Cu2SnSiCl12 (P-1)

This crystal was built from CuSiF6 (P-1; itself a constructed crystal) by replacing 50% of the Si by Sn in an ordered pattern, then replacing F by Cl.

Structure relaxed by r2SCAN in the program VASP. Also run on that structure: the hybrid HSE06 (VASP). Relaxed separately: PBEsol (VASP).

Computing times, on virtual CPUs of a shared Intel Xeon server
Method | k-points | One run
r2SCAN (VASP) | 5×5×3 | 16 min on 16 CPUs
PBEsol (VASP) | 5×5×3 | 7 min on 16 CPUs
HSE06 (VASP) | 3×3×2 | 27 min on 16 CPUs
One run is the wall time to compute the 16-atom cell from scratch, at fixed geometry with those k-points, plus any analysis of its bands, orbitals and charges, which differs between methods.

An atom moved by 1.0 Å as the cell relaxed, so its bonds may not be those that it was built with. The cell's proportions changed by 53% as it relaxed. The spins were started parallel, and another order may lie lower.

The crystal is triclinic (P-1). Its primitive cell in extended XYZ format, in Å:
16
Lattice="-2.42 -6.7482 0.4139 -2.8179 3.357 -5.4154 5.7968 -3.9242 -5.3652" pbc="T T T"
Cl 1.569 -5.423 -9.801
Cl 1.35 -1.797 -4.376
Cl -1.01 -1.893 -0.566
Cl -0.791 -5.518 -5.991
Cl 1.919 -3.722 -6.761
Cl -0.64 -7.035 -1.122
Cl -1.36 -3.593 -3.605
Cl 1.199 -0.281 -9.245
Cl -1.385 0.038 -3.482
Cl 1.545 -7.155 -3.192
Cl 1.944 -7.353 -6.884
Cl -0.986 -0.16 -7.175
Sn -2.619 -1.696 -2.501
Si 2.898 -1.962 -2.683
Cu 0 0 0
Cu 0.279 -3.658 -5.183

Method | Band gap (eV) | Formation energy (eV/atom) | Spin moment per atom (μB) | Volume per atom (Å³)
r2SCAN | 0.71 | −0.879 | 0.12 | 25.34
HSE06 | 2.08 | n/a | 0.12 | n/a
PBEsol | 0.22 | −0.760 | 0.12 | 25.81

In r2SCAN the valence edge is mainly Cl p and Cu d; the conduction edge is mainly Cu d and Cl p. The machine-learned potential SevenNet-0 has no result, as it relaxes the crystal to another structure. PBEsol+DMFT in the program w2dynamics has no result, as its Monte Carlo chains stayed in different states.